Relaxed structures from a DFT study of an O vacancy near the interface of amorphous Al2O3 on amorphous In3GaZn2O8

They can include metastable forms and reference structures, such as a clean host or a free molecule. Learned potentials proposed many of the starting structures, and made any amorphous part.

A reaction's end (Al52Ga10H2In30O157Zn20), relaxed in r2SCAN:
271
Lattice="11 0 0 0 11 0 0 0 26.1985" pbc="T T T"
O 7.555 9.468 0.186
O 0.33 10.048 0.196
In 8.22 3.51 0.412
H 8.04 6.78 0.64
O 5.498 7.237 0.59
In 2.598 3.738 0.662
Zn 6.944 0.2 0.789
Zn 3.58 0.312 0.774
Ga 5.754 5.358 1.032
O 5.988 3.199 1.069
O 9.328 5.081 1.105
In 3.444 7.474 1.092
O 1.283 7.715 1.131
In 9.388 9.073 1.089
H 7.633 7.143 1.155
O 3.884 5.23 1.415
In 0.153 5.978 1.474
Zn 0.046 2.413 1.618
O 9.173 2.204 1.703
O 3.262 9.661 1.745
O 3.322 2.02 1.906
Zn 1.327 9.713 1.943
O 1.077 3.947 2.289
O 5.868 0.11 2.41
O 9.518 7.47 2.449
O 0.879 0.788 2.557
O 8.873 10.483 2.583
In 5.385 2.132 2.744
O 6.563 5.657 2.75
Zn 8.518 5.679 2.787
O 3.935 7.261 3.156
Zn 4.165 5.183 3.417
Ga 10.351 0.072 3.505
Ga 2.363 1.532 3.469
Zn 8.906 2.699 3.533
O 0.286 9.433 3.648
In 4.293 9.438 3.572
O 0.619 6.486 3.652
O 7.188 1.955 3.929
O 9.482 4.462 4.065
In 7.28 10.694 4.149
O 4.763 3.51 4.161
Ga 10.243 7.725 4.15
O 6.176 8.911 4.186
O 3.538 0.339 4.283
In 0.688 4.411 4.344
Zn 2.354 7.105 4.33
O 10.068 1.474 4.61
In 6.455 6.885 4.595
O 2.709 5.268 4.832
O 1.802 2.565 4.893
O 8.579 7.109 5.03
O 2.98 8.703 5.247
Zn 1.222 9.494 5.387
In 6.327 2.874 5.61
O 8.845 10.148 5.59
O 6.877 4.99 5.69
O 10.878 8.1 5.924
Zn 4.317 0.508 6.044
O 6.344 0.482 5.974
In 8.991 4.965 6.1
In 3.145 3.903 6.241
O 0.16 4.84 6.336
O 5.187 6.933 6.287
In 9.184 1.029 6.48
Zn 1.196 1.582 6.522
O 4.529 2.387 6.606
O 8.14 2.936 6.745
In 8.899 8.399 6.867
O 1.188 10.657 6.876
Zn 0.416 6.567 7.09
In 3.916 8.257 7.149
Zn 5.883 5.471 7.328
O 10.628 2.015 7.497
O 4.307 10.309 7.618
O 9.388 6.413 7.674
O 2.141 2.816 7.752
O 1.813 7.757 7.885
O 7.18 8.73 8.006
In 6.444 10.751 7.993
O 4.184 4.721 8.088
Ga 0.947 9.463 8.225
O 8.375 0.542 8.383
In 4.017 2.536 8.709
In 7.792 2.762 8.849
O 10.19 9.141 8.793
O 5.961 1.703 8.907
O 6.843 4.813 8.925
In 0.391 3.014 9.104
Zn 8.649 5.59 9.271
O 4.387 8.04 9.262
O 9.452 3.839 9.708
Zn 2.298 7.503 9.832
O 1.824 9.65 9.849
In 6.576 8.177 9.946
In 3.961 10.117 9.876
O 3.264 1.083 10.019
In 4.842 5.197 10.067
In 9.273 0.064 10.178
O 6.084 10.225 10.193
Ga 10.171 8.043 10.345
O 10.861 1.333 10.371
O 1.845 3.734 10.394
O 8.515 7.195 10.419
O 0.544 6.898 10.621
Zn 1.498 0.428 10.675
O 4.646 3.242 10.721
Zn 5.968 1.61 10.917
O 7.961 1.658 10.872
O 3.217 6.303 11.066
O 6.025 6.495 11.169
O 9.857 9.509 11.518
Ga 3.011 2.737 11.565
In 1.438 5.3 11.847
In 9.232 2.946 11.854
O 3.725 9.541 12.011
Zn 7.88 6.376 12.149
O 2.095 1.289 12.329
In 4.487 7.484 12.304
O 10.838 4.012 12.421
O 7.943 4.519 12.588
O 5.294 1.242 12.681
O 6.246 8.59 12.661
O 2.9 4.069 12.848
Zn 5.502 10.358 12.796
O 9.999 1.394 13.288
Ga 9.909 8.966 13.3
O 8.69 7.565 13.497
Ga 0.818 1.444 13.599
In 2.443 9.484 13.646
O 0.612 8.386 13.725
O 0.906 5.668 14.021
O 3.387 7.548 14.005
Al 10.942 4.233 14.149
Ga 5.872 2.063 14.196
O 5.665 3.909 14.236
Al 7.514 4.219 14.275
Zn 3.826 4.489 14.374
O 7.684 2.416 14.461
In 7.118 8.518 14.574
O 1.288 10.957 14.581
O 0.907 2.886 14.732
O 6.326 10.464 14.669
O 9.383 9.925 14.816
Al 0.732 7.099 14.943
O 9.421 4.509 15.014
In 9.124 1.08 15.207
O 7.257 5.715 15.339
O 3.04 9.402 15.726
O 5.22 1.586 15.92
O 4.022 5.781 15.897
Al 8.948 5.982 15.942
O 10.188 7.265 15.853
Al 3.615 7.651 15.851
O 5.594 7.696 15.929
O 1.896 6.905 16.222
Al 6.12 0.078 16.286
O 2.98 3.541 16.276
Al 9.74 8.968 16.311
Al 1.791 10.541 16.276
Al 5.744 5.865 16.377
Al 1.196 2.657 16.491
O 8.053 8.472 16.619
O 10.36 2.076 16.685
Al 2.344 5.208 16.688
O 7.805 0.406 16.787
O 2.03 1.163 16.881
Al 4.513 2.886 16.946
O 0.252 9.742 16.945
O 0.614 4.331 17.029
O 5.711 4.196 17.209
Al 9.751 3.597 17.393
O 5.462 9.865 17.385
O 8.861 5.181 17.522
Al 6.502 8.292 17.478
O 8.011 2.906 17.821
O 3.819 7.772 17.858
O 6.585 6.426 17.955
Al 7.234 4.479 18.108
O 2.548 10.288 18.223
Al 7.885 1.251 18.337
Al 4.044 9.43 18.33
O 4.174 2.067 18.45
O 2.51 5.324 18.443
Al 2.512 1.171 18.713
Al 0.793 9.655 18.687
O 1.392 2.6 18.816
Al 2.662 6.988 18.937
O 6.428 0.648 19.15
Al 1.071 4.399 19.089
O 10.164 3.525 19.188
O 1.286 8.033 19.167
O 6.773 8.577 19.233
O 10.108 9.127 19.28
O 9.288 0.924 19.372
O 0.003 5.789 19.451
O 0.734 0.233 19.589
Al 10.851 1.884 19.556
Al 7.167 6.846 19.682
O 7.459 4.781 19.866
Al 10.618 7.474 19.912
Al 5.04 1.602 19.965
Al 9.393 5.074 19.956
O 8.878 6.847 20.029
O 4.471 9.411 20.123
Al 6.325 10.041 20.262
Al 9.442 10.394 20.268
O 3.307 0.943 20.401
O 3.374 6.816 20.54
O 1.799 4.34 20.904
O 5.885 6.44 20.866
O 5.868 2.889 20.977
O 7.918 10.247 21.048
O 0.39 1.944 21.296
Al 6.093 4.692 21.33
Al 4.763 7.81 21.277
O 5.524 0.418 21.368
Al 0.895 0.226 21.509
Al 3.743 10.542 21.461
O 9.792 4.681 21.637
Al 2.883 5.539 21.645
O 0.084 7.476 21.635
O 2.034 9.86 21.554
O 10.349 10.432 21.766
O 6.089 8.842 21.94
Al 1.323 3.141 22.108
O 4.319 4.646 22.222
Al 6.476 1.714 22.298
Al 1.649 8.191 22.392
Al 0.026 5.81 22.549
O 3.568 8.262 22.589
Al 7.475 9.609 22.626
O 8.138 2.318 22.688
O 7.137 4.876 22.842
O 1.813 6.333 22.809
O 2.732 2.481 23.028
Al 8.783 4.128 22.992
O 3.935 10.945 23.275
O 0.997 0.481 23.433
O 0.567 4.086 23.351
Al 10.334 9.952 23.441
O 6.972 0.11 23.537
Al 4.127 3.458 23.52
O 8.857 8.884 23.459
O 5.553 2.41 23.688
O 9.682 5.905 23.779
Al 2.628 0.912 23.882
O 0.685 8.84 23.857
O 5.034 6.474 24.117
Al 6.625 5.885 24.239
Al 4.094 7.904 24.214
Al 8.528 1.525 24.254
Al 5.366 10.789 24.314
Al 9.006 7.37 24.45
O 9.787 0.303 24.556
O 9.307 3.353 24.614
O 5.349 9.097 24.776
Al 0.045 3.824 24.992
Al 0.504 0.583 25.335
O 4.017 3.405 25.307
O 2.75 8.037 25.33
O 2.328 0.626 25.556
O 7.419 1.772 25.633
Al 5.627 2.484 25.582
Al 0.937 8.388 25.604
O 6.747 4.845 25.669
Al 6.543 8.183 25.738
O 5.142 0.718 25.815
O 10.148 7.775 25.756
O 0.411 2.298 25.86
O 1.024 4.919 25.983

A reaction's end (Al52Ga10H2In30O157Zn20), relaxed in r2SCAN:
271
Lattice="11 0 0 0 11 0 0 0 26.1985" pbc="T T T"
In 8.244 3.592 0.227
O 0.391 10.156 0.185
O 7.614 9.796 0.347
In 2.607 3.773 0.604
O 5.565 7.366 0.719
Zn 3.574 0.385 0.786
O 6.024 3.28 0.988
Ga 5.805 5.447 1
O 9.429 5.053 1.05
In 3.489 7.525 1.127
In 9.441 9.143 1.086
Zn 7.594 0.583 1.224
O 1.367 7.817 1.175
O 3.924 5.287 1.366
In 0.194 6.077 1.429
O 8.998 2.175 1.622
Zn 10.946 2.501 1.55
O 3.297 9.739 1.768
O 3.351 2.1 1.906
Zn 1.352 9.827 1.944
O 1.058 3.95 2.272
O 6.002 0.248 2.423
O 9.463 7.512 2.409
O 0.861 0.88 2.546
Zn 8.523 5.726 2.646
O 8.912 10.578 2.601
In 5.431 2.234 2.699
O 6.599 5.695 2.718
O 3.946 7.286 3.192
Ga 2.364 1.621 3.448
Zn 4.134 5.216 3.381
Ga 10.384 0.147 3.547
Zn 8.895 2.777 3.486
O 0.594 6.541 3.615
O 0.274 9.486 3.633
In 4.262 9.483 3.617
O 7.207 2.052 3.964
O 9.461 4.533 4.004
O 4.761 3.568 4.133
Ga 10.206 7.761 4.121
O 6.155 8.964 4.185
In 7.245 10.755 4.192
O 3.49 0.381 4.289
In 0.662 4.446 4.302
Zn 2.327 7.14 4.322
In 6.438 6.923 4.55
O 10.062 1.577 4.602
O 2.679 5.302 4.808
O 1.794 2.616 4.896
O 8.553 7.181 5.022
O 2.951 8.733 5.253
Zn 1.198 9.53 5.382
In 6.301 2.947 5.611
O 8.846 10.219 5.575
O 6.86 5.051 5.673
O 10.856 8.14 5.899
O 6.316 0.537 5.988
Zn 4.288 0.566 6.042
In 8.97 5.027 6.053
In 3.106 3.959 6.243
O 0.132 4.886 6.292
O 5.187 6.992 6.273
In 9.156 1.109 6.464
Zn 1.185 1.617 6.511
O 4.503 2.447 6.594
O 8.123 3.003 6.747
In 8.881 8.449 6.85
O 1.188 10.69 6.874
Zn 0.392 6.606 7.067
In 3.903 8.295 7.148
Zn 5.869 5.53 7.316
O 10.623 2.024 7.506
O 4.287 10.35 7.617
O 9.373 6.457 7.653
O 2.121 2.855 7.75
O 1.792 7.787 7.878
O 7.178 8.776 8.014
In 6.423 10.788 7.997
O 4.168 4.766 8.078
Ga 0.939 9.497 8.222
O 8.356 0.582 8.363
In 3.997 2.57 8.703
In 7.774 2.795 8.848
O 10.18 9.181 8.797
O 5.941 1.737 8.902
O 6.828 4.848 8.907
In 0.377 3.036 9.108
Zn 8.642 5.617 9.243
O 4.373 8.073 9.261
O 9.441 3.866 9.7
Zn 2.291 7.518 9.821
O 1.81 9.676 9.85
In 3.944 10.145 9.882
O 3.242 1.115 10.023
In 6.57 8.206 9.951
In 9.267 0.068 10.145
In 4.841 5.211 10.056
O 6.065 10.255 10.198
Ga 10.166 8.059 10.34
O 10.837 1.358 10.383
O 1.848 3.743 10.385
O 8.511 7.212 10.409
O 0.54 6.912 10.615
Zn 1.474 0.447 10.682
O 4.642 3.259 10.718
Zn 5.963 1.627 10.916
O 7.954 1.661 10.859
O 3.212 6.313 11.055
O 6.024 6.506 11.157
O 9.857 9.522 11.517
Ga 3.005 2.734 11.558
In 9.242 2.929 11.838
In 1.439 5.305 11.837
O 3.717 9.539 12.016
Zn 7.885 6.36 12.127
O 2.087 1.289 12.335
In 4.486 7.486 12.294
O 10.857 3.984 12.4
O 7.936 4.5 12.562
O 6.248 8.591 12.647
O 5.294 1.239 12.681
O 2.894 4.065 12.845
Zn 5.506 10.357 12.792
O 9.999 1.39 13.305
Ga 9.907 8.958 13.293
O 8.688 7.555 13.48
Ga 0.818 1.425 13.615
O 0.608 8.366 13.731
In 2.442 9.457 13.653
O 0.903 5.649 14.006
O 3.399 7.515 14.006
Al 10.948 4.207 14.126
Ga 5.867 2.055 14.2
O 5.669 3.9 14.232
Al 7.527 4.202 14.256
Zn 3.839 4.503 14.35
O 7.678 2.4 14.47
In 7.112 8.486 14.568
O 1.29 10.934 14.591
O 0.903 2.87 14.75
O 6.324 10.43 14.669
O 9.391 9.906 14.82
Al 0.731 7.07 14.941
O 9.418 4.497 14.954
In 9.116 1.063 15.216
O 7.262 5.687 15.338
O 3.029 9.361 15.729
O 10.185 7.227 15.85
O 5.216 1.553 15.917
O 4.027 5.74 15.907
Al 8.959 5.93 15.929
Al 3.619 7.614 15.855
O 5.599 7.656 15.935
O 1.897 6.858 16.219
Al 6.116 0.042 16.284
O 2.969 3.499 16.306
Al 9.739 8.933 16.303
Al 1.781 10.496 16.285
Al 5.754 5.822 16.38
Al 1.192 2.622 16.508
O 8.053 8.451 16.618
O 10.355 2.044 16.707
Al 2.35 5.169 16.702
O 7.798 0.375 16.795
O 2.005 1.115 16.903
Al 4.507 2.84 16.954
O 0.248 9.692 16.964
O 0.61 4.286 17.085
O 5.715 4.147 17.219
O 5.465 9.827 17.391
Al 9.757 3.542 17.462
O 8.864 5.115 17.5
Al 6.511 8.255 17.481
O 8.017 2.845 17.868
O 3.829 7.734 17.86
O 6.601 6.378 17.959
Al 7.248 4.425 18.108
O 2.552 10.228 18.234
Al 7.891 1.183 18.363
O 4.171 1.982 18.441
Al 4.06 9.387 18.353
O 2.522 5.29 18.457
Al 2.499 1.103 18.729
Al 0.8 9.597 18.706
O 1.392 2.549 18.848
Al 2.687 6.95 18.952
Al 1.092 4.354 19.11
O 6.448 0.556 19.188
O 1.296 7.972 19.185
O 6.798 8.525 19.239
O 10.151 3.475 19.262
O 10.131 9.073 19.331
O 9.297 0.862 19.403
O 0.013 5.723 19.524
O 0.75 0.184 19.608
Al 10.858 1.831 19.587
Al 7.186 6.798 19.683
Al 5.026 1.489 19.942
O 7.476 4.716 19.87
Al 9.404 5.032 20.042
Al 10.641 7.421 19.96
O 8.891 6.797 20.055
O 4.501 9.34 20.144
Al 6.356 9.956 20.31
Al 9.462 10.34 20.314
O 3.326 0.844 20.407
O 3.417 6.775 20.544
O 5.853 2.797 20.909
O 1.839 4.284 20.895
O 5.91 6.368 20.865
O 7.948 10.168 21.104
O 0.401 1.898 21.323
Al 6.068 4.598 21.256
Al 4.802 7.744 21.298
O 5.528 0.323 21.405
Al 0.914 0.18 21.529
Al 3.753 10.441 21.512
Al 2.923 5.485 21.627
O 2.036 9.805 21.571
O 0.116 7.418 21.681
O 9.725 4.708 21.772
O 10.372 10.389 21.808
O 6.152 8.747 21.952
Al 1.378 3.083 22.108
Al 6.431 1.66 22.231
O 4.345 4.571 22.186
Al 1.697 8.15 22.425
O 8.139 2.086 22.639
Al 0.137 5.769 22.615
O 3.638 8.287 22.599
Al 7.54 9.474 22.675
O 7.058 4.585 22.777
O 1.924 6.321 22.799
Al 8.677 3.809 22.869
O 2.782 2.39 22.985
O 0.689 4.072 23.325
O 3.934 10.868 23.336
O 1.005 0.433 23.472
Al 4.152 3.385 23.485
Al 10.425 9.947 23.499
H 7.875 6.724 23.613
O 8.943 8.849 23.568
O 7.021 10.983 23.601
O 5.553 2.299 23.651
Al 2.642 0.877 23.923
O 0.761 8.812 23.884
Al 6.647 5.756 24.067
O 10.236 5.957 24.132
O 5.13 6.494 24.051
Al 8.329 1.189 24.21
Al 4.205 7.921 24.228
Al 5.382 10.784 24.373
O 9.255 3.551 24.516
Al 9.22 7.321 24.54
O 9.785 0.286 24.581
O 5.477 9.088 24.823
Al 10.947 4.181 24.916
Al 0.463 0.753 25.347
O 4.074 3.443 25.258
O 2.86 8.097 25.351
O 2.282 0.854 25.608
O 7.406 1.807 25.576
Al 5.611 2.424 25.584
Al 1.041 8.464 25.64
O 6.858 5.061 25.664
H 7.828 7.477 25.663
O 5.051 0.744 25.791
O 0.256 2.484 25.814
O 10.283 7.851 25.869
O 1.126 5.033 25.988
Al 6.578 8.492 26.079

A reaction's end (Al52Ga10H2In30O157Zn20), relaxed in r2SCAN:
271
Lattice="11 0 0 0 11 0 0 0 26.1985" pbc="T T T"
O 7.556 9.458 0.22
O 0.344 10.063 0.203
In 8.242 3.512 0.411
O 5.585 7.2 0.626
In 2.58 3.765 0.653
Zn 6.936 0.201 0.812
Zn 3.59 0.337 0.79
O 9.263 5.166 1.026
O 5.986 3.197 1.118
Ga 5.766 5.318 1.051
In 3.494 7.477 1.098
O 1.327 7.726 1.148
In 9.394 9.101 1.097
O 3.885 5.241 1.411
In 0.113 6.024 1.428
Zn 0.063 2.431 1.62
O 9.194 2.24 1.719
O 3.275 9.674 1.748
O 3.308 2.046 1.913
Zn 1.339 9.713 1.954
O 1.059 3.987 2.272
O 5.855 0.116 2.43
O 9.452 7.49 2.43
O 0.877 0.801 2.559
O 8.858 10.522 2.574
Zn 8.478 5.726 2.721
In 5.359 2.134 2.777
O 6.544 5.64 2.768
O 3.949 7.272 3.164
Zn 4.149 5.197 3.418
Ga 10.338 0.102 3.498
Ga 2.353 1.552 3.472
Zn 8.886 2.734 3.543
O 0.586 6.519 3.624
O 0.253 9.447 3.632
In 4.293 9.461 3.579
O 7.176 1.973 3.938
O 9.457 4.509 4.028
Ga 10.204 7.738 4.136
O 4.733 3.528 4.187
O 6.164 8.93 4.215
In 7.274 10.707 4.157
O 3.547 0.372 4.279
In 0.664 4.444 4.322
Zn 2.33 7.127 4.297
O 10.056 1.501 4.609
In 6.434 6.896 4.587
O 2.679 5.293 4.822
O 1.781 2.589 4.885
O 8.554 7.134 5.032
O 2.959 8.722 5.23
Zn 1.194 9.499 5.375
In 6.321 2.887 5.624
O 8.843 10.164 5.585
O 6.861 5.003 5.692
O 10.859 8.109 5.91
Zn 4.31 0.518 6.05
O 6.341 0.499 5.981
In 8.973 4.996 6.075
In 3.144 3.91 6.211
O 0.131 4.853 6.315
O 5.166 6.941 6.281
In 9.173 1.045 6.477
Zn 1.187 1.596 6.515
O 4.52 2.395 6.61
O 8.142 2.954 6.744
In 8.886 8.415 6.864
O 1.194 10.665 6.863
Zn 0.401 6.578 7.076
In 3.897 8.268 7.137
Zn 5.869 5.487 7.328
O 10.627 1.99 7.515
O 4.297 10.316 7.615
O 2.129 2.842 7.734
O 9.377 6.431 7.667
O 1.798 7.768 7.875
O 7.17 8.742 8.008
In 6.433 10.762 7.997
O 4.175 4.73 8.084
Ga 0.941 9.477 8.216
O 8.363 0.551 8.379
In 4.001 2.554 8.705
In 7.784 2.772 8.847
O 10.184 9.159 8.791
O 5.95 1.716 8.905
O 6.836 4.823 8.921
In 0.388 3.026 9.099
Zn 8.643 5.6 9.261
O 4.372 8.05 9.255
O 9.449 3.85 9.699
Zn 2.297 7.509 9.821
O 1.813 9.663 9.843
In 6.568 8.184 9.945
In 3.949 10.126 9.874
O 3.25 1.095 10.011
In 4.839 5.201 10.062
In 9.273 0.068 10.166
O 6.071 10.232 10.195
Ga 10.168 8.05 10.34
O 10.848 1.353 10.386
O 1.848 3.738 10.385
O 8.513 7.203 10.415
O 0.544 6.906 10.614
Zn 1.485 0.439 10.67
O 4.642 3.247 10.72
Zn 5.964 1.622 10.914
O 7.957 1.661 10.866
O 3.215 6.308 11.061
O 6.022 6.499 11.164
O 9.861 9.515 11.516
Ga 3.007 2.738 11.561
In 9.242 2.941 11.839
In 1.44 5.306 11.839
O 3.722 9.542 12.01
Zn 7.883 6.372 12.14
O 2.095 1.287 12.326
In 4.485 7.487 12.301
O 10.846 4.009 12.408
O 7.947 4.513 12.576
O 5.296 1.24 12.68
O 6.247 8.589 12.658
O 2.897 4.07 12.843
Zn 5.508 10.358 12.787
O 9.999 1.394 13.289
Ga 9.912 8.963 13.296
O 8.693 7.563 13.49
Ga 0.818 1.438 13.596
In 2.446 9.481 13.649
O 0.614 8.385 13.731
O 0.908 5.666 14.014
O 3.391 7.544 14.005
Al 10.948 4.229 14.134
Ga 5.875 2.06 14.195
O 5.671 3.906 14.23
Al 7.524 4.213 14.265
Zn 3.834 4.487 14.362
O 7.686 2.412 14.466
In 7.121 8.51 14.571
O 1.294 10.957 14.584
O 0.912 2.884 14.725
O 6.336 10.458 14.665
O 9.391 9.918 14.817
Al 0.736 7.093 14.945
O 9.427 4.505 14.992
In 9.122 1.071 15.204
O 7.266 5.708 15.334
O 3.038 9.394 15.731
O 5.224 1.575 15.917
O 4.029 5.771 15.893
Al 8.957 5.962 15.938
O 10.19 7.254 15.857
Al 3.621 7.643 15.851
O 5.598 7.689 15.927
O 1.902 6.89 16.223
Al 6.127 0.068 16.283
O 2.988 3.526 16.273
Al 9.743 8.96 16.311
Al 1.791 10.533 16.279
Al 5.753 5.854 16.369
Al 1.203 2.646 16.479
O 8.054 8.473 16.621
O 10.367 2.061 16.68
Al 2.357 5.194 16.686
O 7.809 0.395 16.793
O 2.032 1.155 16.891
Al 4.52 2.871 16.946
O 0.629 4.309 17.045
O 0.255 9.734 16.952
O 5.72 4.18 17.202
Al 9.76 3.567 17.407
O 5.467 9.86 17.388
O 8.868 5.146 17.512
Al 6.505 8.286 17.479
O 8.017 2.88 17.84
O 6.589 6.413 17.942
O 3.83 7.766 17.859
Al 7.24 4.454 18.107
O 2.555 10.28 18.234
Al 4.053 9.423 18.338
Al 7.893 1.224 18.351
O 2.54 5.307 18.44
O 4.187 2.05 18.452
Al 2.524 1.158 18.722
Al 0.802 9.647 18.695
O 1.402 2.579 18.842
Al 2.678 6.972 18.936
Al 1.111 4.375 19.097
O 6.441 0.623 19.173
O 10.165 3.501 19.2
O 1.298 8.016 19.157
O 6.77 8.558 19.243
O 10.128 9.119 19.298
O 9.293 0.901 19.394
O 0.05 5.755 19.481
O 0.739 0.217 19.612
Al 10.858 1.865 19.575
Al 7.172 6.819 19.657
O 7.459 4.776 19.866
Al 9.415 5.056 19.937
O 8.909 6.82 19.894
Al 10.643 7.453 19.892
Al 5.048 1.586 19.972
O 4.478 9.4 20.133
Al 6.336 10.021 20.288
Al 9.455 10.373 20.294
O 3.321 0.928 20.409
O 3.381 6.806 20.542
O 1.84 4.309 20.905
O 5.888 6.434 20.86
O 5.862 2.884 20.984
O 7.935 10.194 21.075
O 0.392 1.931 21.316
Al 6.088 4.685 21.337
Al 4.767 7.805 21.282
O 5.535 0.412 21.386
Al 0.896 0.211 21.529
Al 3.754 10.529 21.479
O 9.759 4.712 21.647
Al 2.889 5.533 21.65
O 0.058 7.475 21.635
O 2.04 9.851 21.569
O 10.352 10.418 21.8
H 8.381 7.149 21.958
O 6.07 8.86 21.975
Al 1.342 3.126 22.111
O 4.326 4.653 22.25
H 7.691 7.138 22.23
Al 6.472 1.711 22.305
Al 1.641 8.184 22.4
Al 0.019 5.81 22.562
O 3.567 8.25 22.593
O 8.142 2.295 22.682
Al 7.489 9.591 22.669
O 1.805 6.331 22.795
O 7.129 4.838 22.857
O 2.741 2.464 23.037
Al 8.768 4.078 22.977
O 0.569 4.082 23.332
O 3.947 10.931 23.298
O 1.005 0.464 23.453
Al 4.131 3.445 23.53
Al 10.352 9.961 23.486
O 6.994 0.115 23.561
O 8.866 8.918 23.579
O 5.557 2.399 23.7
O 9.733 5.911 23.837
Al 2.636 0.899 23.897
O 0.698 8.825 23.876
O 5.096 6.525 24.123
Al 4.125 7.936 24.213
Al 8.511 1.503 24.262
Al 6.64 5.839 24.27
Al 5.382 10.809 24.342
Al 9.043 7.356 24.536
O 9.803 0.327 24.586
O 9.304 3.347 24.602
O 5.38 9.112 24.805
Al 0.033 3.856 24.975
O 4.016 3.419 25.314
O 2.792 8.048 25.343
Al 0.512 0.611 25.356
O 2.334 0.645 25.574
Al 5.646 2.531 25.604
O 6.68 4.732 25.64
Al 0.977 8.4 25.626
O 7.427 1.777 25.656
O 5.152 0.746 25.836
O 10.202 7.764 25.82
Al 6.568 8.169 25.756
O 0.424 2.334 25.859
O 1.013 4.952 25.965
